Relaxed structures from a DFT study of O2 adsorbed on hydroxylated bixbyite In2O3(111), with 3.4 bridging OH per nm²

They can include metastable forms and reference structures, such as a clean host or a free molecule. Learned potentials proposed many of the starting structures, and made any amorphous part.

A slab (H12In48O80, net moment 2 μB), relaxed in r2SCAN+rVV10 with the first 49 atoms held:
140
Lattice="14.3236 0 0 -7.1618 12.4046 0 0 0 28" pbc="T T F"
H 4.276 0.312 5.001
H 11.913 3.546 5
H 5.291 8.563 5
H 0.086 6.326 5.257
H -1.729 9.163 5.256
H 1.632 9.319 5.257
O 4.125 0.157 5.938
O 12.12 3.493 5.937
O 5.232 8.755 5.94
O -0.043 6.332 6.211
O 1.694 9.202 6.211
O -1.659 9.272 6.21
O 3.449 5.996 6.622
O -3.696 6.417 6.621
O 0.241 12.394 6.621
O 8.838 3.029 6.812
O 5.363 3.233 6.812
O 7.277 6.14 6.812
O 10.528 0.131 6.859
O 2.008 3.218 6.858
O 8.942 9.053 6.859
In -1.904 5.331 7.169
In 3.492 8.091 7.17
In -1.595 11.385 7.169
In 3.666 1.933 7.328
In 7.031 1.986 7.265
In 10.812 2.209 7.328
In 9.084 5.096 7.264
In 5.364 5.319 7.264
In 7 8.26 7.328
In -0.003 8.269 7.389
In 1.7 5.216 7.525
In -3.497 8.32 7.525
In 1.79 11.269 7.525
In 0.347 2.245 7.673
In -5.394 10.978 7.673
In 5.04 11.583 7.672
O 1.87 0.644 7.817
O 12.826 1.298 7.816
O 6.782 10.46 7.818
O -0.257 4.351 8.133
O 3.517 10.007 8.134
O -3.268 10.448 8.133
O 5.279 0.783 8.196
O 11.002 4.181 8.196
O 5.197 7.437 8.195
O -1.653 7.294 8.305
O 1.667 7.327 8.305
O -0.021 10.185 8.306
O 7.313 2.246 9.328
O 5.448 4.945 9.328
O 8.717 5.21 9.327
O 10.55 1.843 9.525
O 3.479 2.343 9.525
O 7.448 8.217 9.525
O 1.941 4.882 9.69
O -3.907 8.279 9.69
O 1.959 11.645 9.69
O 0.29 2.021 9.848
O -5.56 11.139 9.848
O 5.262 11.647 9.848
In 2.056 0.873 10.168
In 5.415 1.283 10.206
In 12.535 1.345 10.168
In 10.501 4.048 10.205
In 5.563 7.071 10.205
In 6.886 10.184 10.168
In 0 4.138 10.312
In -3.581 10.332 10.312
In 3.573 10.337 10.313
In 7.159 4.134 10.366
In 8.758 1.198 10.462
In 3.818 4.217 10.461
In 1.786 6.926 10.454
In 8.902 6.986 10.461
In -2.059 7.392 10.456
In 0.266 10.488 10.456
O -0.294 6.249 10.773
O 1.892 9.026 10.773
O -1.606 9.532 10.774
O -1.935 3.386 10.948
O 5.192 9.037 10.948
O -3.266 12.384 10.947
O 6.874 0.049 11.132
O 10.839 5.929 11.131
O 3.765 6.423 11.13
O 5.598 3.041 11.376
O 8.886 3.328 11.376
O 6.994 6.032 11.375
O 12.646 0.941 12.313
O 1.65 0.979 12.312
O 7.181 10.483 12.312
O 9.13 0.845 12.464
O 0.265 3.945 12.49
O 3.326 4.072 12.464
O 9.022 7.486 12.464
O -3.882 10.2 12.491
O 3.608 10.663 12.491
O 1.492 6.977 12.793
O -1.867 7.621 12.794
O 0.368 10.205 12.802
In -0.345 6.032 12.953
In 2.107 9.088 12.953
In -1.771 9.687 12.955
In -1.695 3.054 13.11
In 5.36 9.411 13.109
In -3.673 12.344 13.109
In 14.321 0 13.209
In 7.328 0.004 13.325
In 3.499 6.053 13.324
In 10.653 6.345 13.323
In 8.961 2.952 13.448
In 5.235 3.164 13.449
In 7.283 6.286 13.448
In 10.834 0.175 13.463
In 1.893 2.932 13.463
In 8.75 9.296 13.463
O -2.003 5.057 13.778
O 3.781 8.141 13.777
O -1.785 11.613 13.774
O 7.052 2.119 13.892
O 8.959 5.049 13.891
O 5.469 5.235 13.891
O 3.676 1.838 14.042
O 10.89 2.267 14.042
O 6.911 8.299 14.041
O 0.029 1.94 14.403
O -5.501 11.407 14.403
O 5.463 11.462 14.403
O 2.17 4.787 14.697
O -4.106 8.128 14.698
O 1.927 11.895 14.702
H -0.11 1.948 15.356
H 5.524 11.337 15.356
H -5.424 11.523 15.356
O 0.131 8.06 15.47
H 2.366 4.748 15.637
H -4.243 7.975 15.637
O -0.783 8.841 15.584
H 1.863 12.104 15.638

A slab (H12In48O80, net moment 2 μB), relaxed in r2SCAN+rVV10 with the first 49 atoms held:
140
Lattice="14.3236 0 0 -7.1618 12.4046 0 0 0 28" pbc="T T F"
H 4.276 0.312 5.001
H 11.913 3.546 5
H 5.291 8.563 5
H 0.086 6.326 5.257
H -1.729 9.163 5.256
H 1.632 9.319 5.257
O 4.125 0.157 5.938
O 12.12 3.493 5.937
O 5.232 8.755 5.94
O -0.043 6.332 6.211
O 1.694 9.202 6.211
O -1.659 9.272 6.21
O 3.449 5.996 6.622
O -3.696 6.417 6.621
O 0.241 12.394 6.621
O 8.838 3.029 6.812
O 5.363 3.233 6.812
O 7.277 6.14 6.812
O 10.528 0.131 6.859
O 2.008 3.218 6.858
O 8.942 9.053 6.859
In -1.904 5.331 7.169
In 3.492 8.091 7.17
In -1.595 11.385 7.169
In 3.666 1.933 7.328
In 7.031 1.986 7.265
In 10.812 2.209 7.328
In 9.084 5.096 7.264
In 5.364 5.319 7.264
In 7 8.26 7.328
In -0.003 8.269 7.389
In 1.7 5.216 7.525
In -3.497 8.32 7.525
In 1.79 11.269 7.525
In 0.347 2.245 7.673
In -5.394 10.978 7.673
In 5.04 11.583 7.672
O 1.87 0.644 7.817
O 12.826 1.298 7.816
O 6.782 10.46 7.818
O -0.257 4.351 8.133
O 3.517 10.007 8.134
O -3.268 10.448 8.133
O 5.279 0.783 8.196
O 11.002 4.181 8.196
O 5.197 7.437 8.195
O -1.653 7.294 8.305
O 1.667 7.327 8.305
O -0.021 10.185 8.306
O 7.313 2.246 9.328
O 5.448 4.945 9.327
O 8.717 5.21 9.327
O 10.55 1.842 9.525
O 3.479 2.343 9.525
O 7.448 8.216 9.525
O 1.941 4.882 9.69
O -3.908 8.279 9.689
O 1.958 11.645 9.69
O 0.291 2.021 9.848
O -5.56 11.139 9.848
O 5.262 11.647 9.847
In 2.056 0.873 10.168
In 5.414 1.283 10.205
In 12.535 1.345 10.167
In 10.501 4.048 10.205
In 5.563 7.07 10.205
In 6.886 10.184 10.167
In 0 4.138 10.313
In -3.581 10.332 10.312
In 3.574 10.336 10.312
In 7.159 4.134 10.365
In 8.758 1.198 10.462
In 3.818 4.217 10.461
In 1.785 6.926 10.456
In 8.902 6.986 10.461
In -2.06 7.391 10.454
In 0.266 10.488 10.456
O -0.294 6.249 10.773
O 1.893 9.026 10.773
O -1.606 9.531 10.772
O -1.934 3.385 10.947
O 5.193 9.037 10.946
O -3.265 12.384 10.948
O 6.874 0.05 11.131
O 10.839 5.928 11.13
O 3.765 6.423 11.13
O 5.598 3.042 11.375
O 8.886 3.327 11.375
O 6.994 6.032 11.375
O 12.647 0.94 12.312
O 1.65 0.979 12.312
O 7.182 10.483 12.311
O 9.13 0.844 12.464
O 0.265 3.945 12.491
O 3.326 4.071 12.463
O 9.022 7.484 12.463
O -3.882 10.199 12.489
O 3.61 10.663 12.49
O 1.49 6.98 12.799
O -1.869 7.62 12.794
O 0.367 10.206 12.795
In -0.347 6.032 12.953
In 2.11 9.091 12.954
In -1.77 9.684 12.953
In -1.695 3.054 13.109
In 5.362 9.41 13.108
In -3.673 12.342 13.109
In 14.321 -0.001 13.208
In 7.327 0.003 13.324
In 3.498 6.053 13.323
In 10.651 6.344 13.324
In 8.961 2.95 13.448
In 5.235 3.164 13.448
In 7.282 6.285 13.448
In 10.835 0.175 13.463
In 1.893 2.932 13.462
In 8.752 9.295 13.462
O -2.005 5.056 13.777
O 3.785 8.14 13.773
O -1.785 11.607 13.778
O 7.051 2.117 13.891
O 8.958 5.047 13.891
O 5.468 5.234 13.891
O 3.677 1.836 14.041
O 10.891 2.266 14.041
O 6.912 8.299 14.041
O 0.03 1.939 14.403
O -5.5 11.406 14.403
O 5.464 11.462 14.403
O 2.172 4.786 14.7
O -4.105 8.128 14.697
O 1.927 11.892 14.698
H -0.108 1.948 15.356
H 5.527 11.338 15.355
H -5.423 11.523 15.355
O -0.217 8.167 15.467
H 2.381 4.739 15.638
H -4.237 7.979 15.638
O 0.901 8.605 15.586
H 1.863 12.079 15.639

A slab (H12In48O80, net moment 2 μB), relaxed in r2SCAN+rVV10 with the first 49 atoms held:
140
Lattice="14.3236 0 0 -7.1618 12.4046 0 0 0 28" pbc="T T F"
H 4.276 0.312 5.001
H 11.913 3.546 5
H 5.291 8.563 5
H 0.086 6.326 5.257
H -1.729 9.163 5.256
H 1.632 9.319 5.257
O 4.125 0.157 5.938
O 12.12 3.493 5.937
O 5.232 8.755 5.94
O -0.043 6.332 6.211
O 1.694 9.202 6.211
O -1.659 9.272 6.21
O 3.449 5.996 6.622
O -3.696 6.417 6.621
O 0.241 12.394 6.621
O 8.838 3.029 6.812
O 5.363 3.233 6.812
O 7.277 6.14 6.812
O 10.528 0.131 6.859
O 2.008 3.218 6.858
O 8.942 9.053 6.859
In -1.904 5.331 7.169
In 3.492 8.091 7.17
In -1.595 11.385 7.169
In 3.666 1.933 7.328
In 7.031 1.986 7.265
In 10.812 2.209 7.328
In 9.084 5.096 7.264
In 5.364 5.319 7.264
In 7 8.26 7.328
In -0.003 8.269 7.389
In 1.7 5.216 7.525
In -3.497 8.32 7.525
In 1.79 11.269 7.525
In 0.347 2.245 7.673
In -5.394 10.978 7.673
In 5.04 11.583 7.672
O 1.87 0.644 7.817
O 12.826 1.298 7.816
O 6.782 10.46 7.818
O -0.257 4.351 8.133
O 3.517 10.007 8.134
O -3.268 10.448 8.133
O 5.279 0.783 8.196
O 11.002 4.181 8.196
O 5.197 7.437 8.195
O -1.653 7.294 8.305
O 1.667 7.327 8.305
O -0.021 10.185 8.306
O 7.313 2.247 9.328
O 5.449 4.945 9.328
O 8.718 5.211 9.327
O 10.55 1.843 9.525
O 3.479 2.343 9.525
O 7.448 8.217 9.525
O 1.941 4.882 9.69
O -3.907 8.279 9.69
O 1.959 11.645 9.69
O 0.29 2.021 9.848
O -5.56 11.139 9.848
O 5.262 11.647 9.848
In 2.056 0.873 10.168
In 5.414 1.283 10.205
In 12.535 1.345 10.168
In 10.501 4.049 10.205
In 5.563 7.071 10.205
In 6.886 10.184 10.168
In 0 4.138 10.312
In -3.581 10.332 10.312
In 3.573 10.337 10.313
In 7.16 4.134 10.366
In 8.758 1.199 10.461
In 3.818 4.217 10.462
In 1.786 6.926 10.454
In 8.902 6.987 10.462
In -2.059 7.392 10.456
In 0.266 10.489 10.457
O -0.294 6.249 10.772
O 1.893 9.026 10.773
O -1.606 9.532 10.774
O -1.935 3.386 10.948
O 5.192 9.037 10.948
O -3.266 12.384 10.947
O 6.874 0.05 11.131
O 10.84 5.93 11.131
O 3.765 6.423 11.13
O 5.598 3.042 11.376
O 8.886 3.329 11.376
O 6.994 6.033 11.375
O 12.646 0.941 12.312
O 1.65 0.979 12.312
O 7.181 10.483 12.312
O 9.13 0.846 12.464
O 0.265 3.944 12.49
O 3.326 4.072 12.464
O 9.023 7.486 12.464
O -3.882 10.2 12.491
O 3.608 10.662 12.491
O 1.492 6.977 12.793
O -1.864 7.621 12.798
O 0.369 10.208 12.797
In -0.345 6.03 12.953
In 2.107 9.088 12.954
In -1.77 9.688 12.955
In -1.695 3.054 13.11
In 5.36 9.411 13.11
In -3.673 12.344 13.109
In 14.321 0 13.209
In 7.328 0.004 13.324
In 3.5 6.053 13.324
In 10.653 6.346 13.324
In 8.962 2.953 13.448
In 5.235 3.165 13.449
In 7.283 6.286 13.448
In 10.833 0.174 13.463
In 1.893 2.932 13.463
In 8.75 9.297 13.463
O -2.003 5.056 13.778
O 3.781 8.141 13.777
O -1.784 11.613 13.774
O 7.052 2.12 13.892
O 8.96 5.049 13.891
O 5.469 5.235 13.891
O 3.676 1.838 14.042
O 10.89 2.267 14.042
O 6.911 8.299 14.041
O 0.029 1.94 14.403
O -5.501 11.407 14.403
O 5.463 11.462 14.403
O 2.17 4.787 14.697
O -4.105 8.13 14.698
O 1.926 11.894 14.702
H -0.11 1.948 15.356
H 5.524 11.337 15.356
H -5.424 11.523 15.356
O 0.269 8.225 15.47
H 2.366 4.747 15.637
H -4.239 7.98 15.638
O -0.709 8.923 15.586
H 1.862 12.11 15.637

A slab (H12In48O80, net moment 2 μB), relaxed in r2SCAN+rVV10 with the first 49 atoms held:
140
Lattice="14.3236 0 0 -7.1618 12.4046 0 0 0 28" pbc="T T F"
H 4.276 0.312 5.001
H 11.913 3.546 5
H 5.291 8.563 5
H 0.086 6.326 5.257
H -1.729 9.163 5.256
H 1.632 9.319 5.257
O 4.125 0.157 5.938
O 12.12 3.493 5.937
O 5.232 8.755 5.94
O -0.043 6.332 6.211
O 1.694 9.202 6.211
O -1.659 9.272 6.21
O 3.449 5.996 6.622
O -3.696 6.417 6.621
O 0.241 12.394 6.621
O 8.838 3.029 6.812
O 5.363 3.233 6.812
O 7.277 6.14 6.812
O 10.528 0.131 6.859
O 2.008 3.218 6.858
O 8.942 9.053 6.859
In -1.904 5.331 7.169
In 3.492 8.091 7.17
In -1.595 11.385 7.169
In 3.666 1.933 7.328
In 7.031 1.986 7.265
In 10.812 2.209 7.328
In 9.084 5.096 7.264
In 5.364 5.319 7.264
In 7 8.26 7.328
In -0.003 8.269 7.389
In 1.7 5.216 7.525
In -3.497 8.32 7.525
In 1.79 11.269 7.525
In 0.347 2.245 7.673
In -5.394 10.978 7.673
In 5.04 11.583 7.672
O 1.87 0.644 7.817
O 12.826 1.298 7.816
O 6.782 10.46 7.818
O -0.257 4.351 8.133
O 3.517 10.007 8.134
O -3.268 10.448 8.133
O 5.279 0.783 8.196
O 11.002 4.181 8.196
O 5.197 7.437 8.195
O -1.653 7.294 8.305
O 1.667 7.327 8.305
O -0.021 10.185 8.306
O 7.313 2.246 9.328
O 5.448 4.945 9.328
O 8.718 5.21 9.328
O 10.55 1.843 9.525
O 3.479 2.343 9.525
O 7.448 8.216 9.524
O 1.941 4.883 9.69
O -3.907 8.279 9.69
O 1.958 11.645 9.69
O 0.29 2.021 9.848
O -5.56 11.139 9.848
O 5.262 11.647 9.847
In 2.056 0.872 10.168
In 5.415 1.282 10.206
In 12.535 1.345 10.167
In 10.501 4.049 10.206
In 5.562 7.071 10.205
In 6.886 10.184 10.167
In 0 4.138 10.312
In -3.581 10.332 10.313
In 3.573 10.337 10.313
In 7.159 4.134 10.366
In 8.759 1.198 10.462
In 3.817 4.217 10.461
In 1.785 6.927 10.455
In 8.902 6.987 10.461
In -2.059 7.392 10.455
In 0.266 10.488 10.455
O -0.293 6.251 10.774
O 1.89 9.026 10.774
O -1.605 9.53 10.774
O -1.934 3.385 10.947
O 5.192 9.037 10.946
O -3.265 12.383 10.947
O 6.874 0.047 11.132
O 10.841 5.93 11.132
O 3.762 6.424 11.132
O 5.598 3.041 11.375
O 8.887 3.329 11.376
O 6.993 6.033 11.375
O 12.646 0.939 12.311
O 1.649 0.978 12.312
O 7.182 10.482 12.31
O 9.13 0.845 12.464
O 0.266 3.946 12.488
O 3.326 4.071 12.463
O 9.022 7.485 12.463
O -3.881 10.198 12.49
O 3.607 10.663 12.489
O 1.489 6.98 12.806
O -1.865 7.622 12.806
O 0.368 10.205 12.807
In -0.348 6.031 12.954
In 2.108 9.089 12.954
In -1.769 9.687 12.954
In -1.694 3.053 13.109
In 5.361 9.411 13.108
In -3.674 12.342 13.11
In 7.159 12.403 13.209
In 7.328 0.004 13.327
In 3.498 6.052 13.326
In 10.651 6.345 13.326
In 8.962 2.952 13.449
In 5.234 3.164 13.448
In 7.282 6.286 13.448
In 10.834 0.175 13.463
In 1.893 2.931 13.462
In 8.75 9.296 13.462
O -2.006 5.054 13.775
O 3.783 8.141 13.775
O -1.785 11.612 13.776
O 7.052 2.119 13.892
O 8.958 5.048 13.891
O 5.468 5.234 13.891
O 3.676 1.837 14.041
O 10.891 2.266 14.041
O 6.911 8.299 14.04
O 0.027 1.943 14.398
O -5.5 11.405 14.4
O 5.463 11.458 14.4
O 2.176 4.78 14.7
O -4.114 8.126 14.699
O 1.929 11.9 14.7
H -0.112 1.96 15.351
H 5.535 11.326 15.351
H -5.433 11.514 15.355
H 2.373 4.739 15.639
H -4.248 7.976 15.639
H 1.866 12.091 15.64
O 7.128 11.999 17.155
O -0.155 0.768 17.404

A slab (H12In48O80, net moment 2 μB), relaxed in r2SCAN+rVV10 with the first 49 atoms held:
140
Lattice="14.3236 0 0 -7.1618 12.4046 0 0 0 28" pbc="T T F"
H 4.28 0.31 5
H 11.91 3.55 5
H 5.29 8.56 5
H 0.09 6.33 5.26
H -1.73 9.16 5.26
H 1.63 9.32 5.26
O 4.12 0.16 5.94
O 12.12 3.49 5.94
O 5.23 8.76 5.94
O -0.04 6.33 6.21
O 1.69 9.2 6.21
O -1.66 9.27 6.21
O 3.45 6 6.62
O -3.7 6.42 6.62
O 0.24 12.39 6.62
O 8.84 3.03 6.81
O 5.36 3.23 6.81
O 7.28 6.14 6.81
O 10.53 0.13 6.86
O 2.01 3.22 6.86
O 8.94 9.05 6.86
In -1.9 5.33 7.17
In 3.49 8.09 7.17
In -1.6 11.38 7.17
In 3.67 1.93 7.33
In 7.03 1.99 7.26
In 10.81 2.21 7.33
In 9.08 5.1 7.26
In 5.36 5.32 7.26
In 7 8.26 7.33
In 0 8.27 7.39
In 1.7 5.22 7.52
In -3.5 8.32 7.52
In 1.79 11.27 7.52
In 0.35 2.24 7.67
In -5.39 10.98 7.67
In 5.04 11.58 7.67
O 1.87 0.64 7.82
O 12.83 1.3 7.82
O 6.78 10.46 7.82
O -0.26 4.35 8.13
O 3.52 10.01 8.13
O -3.27 10.45 8.13
O 5.28 0.78 8.2
O 11 4.18 8.2
O 5.2 7.44 8.2
O -1.65 7.29 8.3
O 1.67 7.33 8.3
O -0.02 10.18 8.31
O 7.314 2.246 9.324
O 5.448 4.944 9.323
O 8.717 5.212 9.325
O 10.551 1.841 9.526
O 3.48 2.342 9.525
O 7.45 8.217 9.527
O 1.942 4.884 9.685
O -3.905 8.279 9.686
O 1.958 11.645 9.687
O 0.293 2.021 9.847
O -5.558 11.138 9.847
O 5.262 11.647 9.847
In 2.057 0.872 10.169
In 5.416 1.282 10.207
In 12.537 1.345 10.166
In 10.501 4.048 10.207
In 5.565 7.071 10.207
In 6.887 10.185 10.167
In 0 4.138 10.309
In -3.581 10.331 10.313
In 3.574 10.337 10.311
In 7.16 4.134 10.362
In 8.758 1.198 10.46
In 3.818 4.217 10.459
In 1.787 6.926 10.453
In 8.904 6.986 10.461
In -2.058 7.392 10.452
In 0.268 10.488 10.457
O -0.293 6.25 10.77
O 1.894 9.025 10.772
O -1.606 9.531 10.772
O -1.934 3.386 10.947
O 5.193 9.038 10.947
O -3.265 12.383 10.948
O 6.876 0.049 11.131
O 10.841 5.93 11.13
O 3.766 6.422 11.129
O 5.599 3.042 11.374
O 8.885 3.328 11.374
O 6.995 6.031 11.375
O 12.647 0.94 12.311
O 1.651 0.979 12.313
O 7.182 10.483 12.312
O 9.13 0.845 12.463
O 0.267 3.945 12.487
O 3.327 4.071 12.462
O 9.024 7.486 12.463
O -3.881 10.199 12.49
O 3.608 10.663 12.489
O 1.493 6.977 12.791
O -1.864 7.621 12.796
O 0.368 10.205 12.798
In -0.344 6.031 12.95
In 2.108 9.088 12.953
In -1.77 9.687 12.953
In -1.694 3.054 13.108
In 5.36 9.411 13.108
In -3.673 12.343 13.109
In 14.321 -0.001 13.208
In 7.329 0.004 13.324
In 3.499 6.053 13.323
In 10.655 6.346 13.323
In 8.962 2.952 13.447
In 5.236 3.165 13.447
In 7.284 6.285 13.447
In 10.835 0.175 13.461
In 1.894 2.932 13.461
In 8.75 9.296 13.462
O -2.002 5.056 13.776
O 3.782 8.141 13.776
O -1.784 11.612 13.774
O 7.052 2.119 13.891
O 8.961 5.049 13.891
O 5.469 5.235 13.89
O 3.677 1.838 14.04
O 10.891 2.267 14.039
O 6.911 8.298 14.039
O 0.029 1.94 14.401
O -5.5 11.406 14.403
O 5.463 11.461 14.402
O 2.171 4.787 14.696
O -4.107 8.128 14.699
O 1.928 11.892 14.699
H -0.11 1.948 15.354
H 5.526 11.336 15.355
H -5.424 11.521 15.356
O 0.206 8.133 15.475
H 2.368 4.747 15.636
H -4.241 7.975 15.639
O -0.74 8.873 15.604
H 1.864 12.095 15.637
